Relaxed structures: Im-3m Li(110) on P4/mmm MnIr(110)

6 cells of Li(110) on 4 of MnIr(110), with [001] along [001]; the film is strained by +4.7% and +3.6% in the plane and −3.2% along its normal. The learned potential PET-MAD placed the film on the substrate, for up to three pairs of terminations. DFT then relaxed up to 6 Å on each side of the interface, with the rest of the substrate held and the rest of the film rigid, and the same atoms of each slab alone.

The interface (Ir24Li30Mn24), relaxed in r2SCAN+rVV10:
78
Lattice="3.5982 0 0 0 15.4338 0 0 0 33.6" pbc="T T F"
Ir 1.799 0 6.571
Mn 0 1.929 6.571
Ir 1.799 3.859 6.571
Mn 0 5.788 6.571
Ir 1.799 7.717 6.571
Mn 0 9.646 6.571
Ir 1.799 11.575 6.571
Mn 0 13.505 6.571
Mn 0 0 8.5
Ir 1.799 1.929 8.5
Mn 0 3.859 8.5
Ir 1.799 5.788 8.5
Mn 0 7.717 8.5
Ir 1.799 9.646 8.5
Mn 0 11.575 8.5
Ir 1.799 13.505 8.5
Ir 1.799 0 10.429
Mn 0 1.929 10.429
Ir 1.799 3.859 10.429
Mn 0 5.788 10.429
Ir 1.799 7.717 10.429
Mn 0 9.646 10.429
Ir 1.799 11.575 10.429
Mn 0 13.505 10.429
Ir 1.799 1.927 12.349
Ir 1.799 5.787 12.347
Ir 1.799 13.501 12.349
Mn 0 3.857 12.356
Mn 0 7.717 12.36
Ir 1.799 9.644 12.354
Mn 0 11.571 12.36
Mn 0 15.431 12.357
Mn 0 1.924 14.289
Ir 1.799 3.854 14.292
Mn 0 5.789 14.286
Ir 1.799 7.717 14.296
Mn 0 9.641 14.306
Ir 1.799 11.568 14.298
Mn 0 13.498 14.291
Ir 1.799 15.43 14.294
Ir 1.799 1.923 16.218
Mn 0 3.844 16.169
Ir 1.8 5.787 16.203
Mn 0 7.726 16.2
Mn 0 11.565 16.174
Ir 1.799 13.504 16.217
Mn 0 15.431 16.186
Ir 1.8 9.638 16.259
Li 0.001 5.753 18.016
Li 0 1.944 18.148
Li 1.8 11.563 18.145
Li 0 13.507 18.126
Li 1.8 3.875 18.2
Li 0.001 9.664 18.2
Li 1.799 15.428 18.242
Li 1.8 7.651 18.327
Li 1.794 2.297 20.58
Li 3.592 4.908 20.64
Li 1.794 12.861 20.607
Li 3.593 15.29 20.672
Li 3.593 2.371 22.936
Li 1.794 4.944 22.936
Li 3.593 7.516 22.936
Li 1.794 10.088 22.936
Li 3.593 12.661 22.936
Li 1.794 15.233 22.936
Li 1.792 2.353 25.3
Li 3.592 4.925 25.3
Li 1.792 7.497 25.3
Li 3.592 10.07 25.3
Li 1.792 12.642 25.3
Li 3.592 15.214 25.3
Li 3.589 2.368 27.621
Li 1.79 4.941 27.621
Li 3.589 7.513 27.621
Li 1.79 10.085 27.621
Li 3.589 12.658 27.621
Li 1.79 15.23 27.621

The strained slab of Im-3m Li(110) alone (Li30), relaxed in r2SCAN+rVV10:
30
Lattice="3.5982 0 0 0 15.4338 0 0 0 22.4" pbc="T T F"
Li 3.587 2.252 6.518
Li 1.787 4.826 6.531
Li 3.584 7.397 6.511
Li 1.784 9.968 6.519
Li 3.59 12.541 6.536
Li 1.79 15.116 6.521
Li 1.791 2.216 8.839
Li 3.591 4.79 8.847
Li 1.788 7.367 8.838
Li 3.591 9.944 8.84
Li 3.589 15.077 8.843
Li 1.79 12.512 8.853
Li 3.59 2.239 11.204
Li 1.791 4.812 11.204
Li 3.59 7.384 11.204
Li 1.791 9.956 11.204
Li 3.59 12.528 11.204
Li 1.791 15.101 11.204
Li 1.79 2.221 13.568
Li 3.589 4.793 13.568
Li 1.79 7.365 13.568
Li 3.589 9.938 13.568
Li 1.79 12.51 13.568
Li 3.589 15.082 13.568
Li 3.586 2.236 15.889
Li 1.787 4.809 15.889
Li 3.586 7.381 15.889
Li 1.787 9.953 15.889
Li 3.586 12.525 15.889
Li 1.787 15.098 15.889
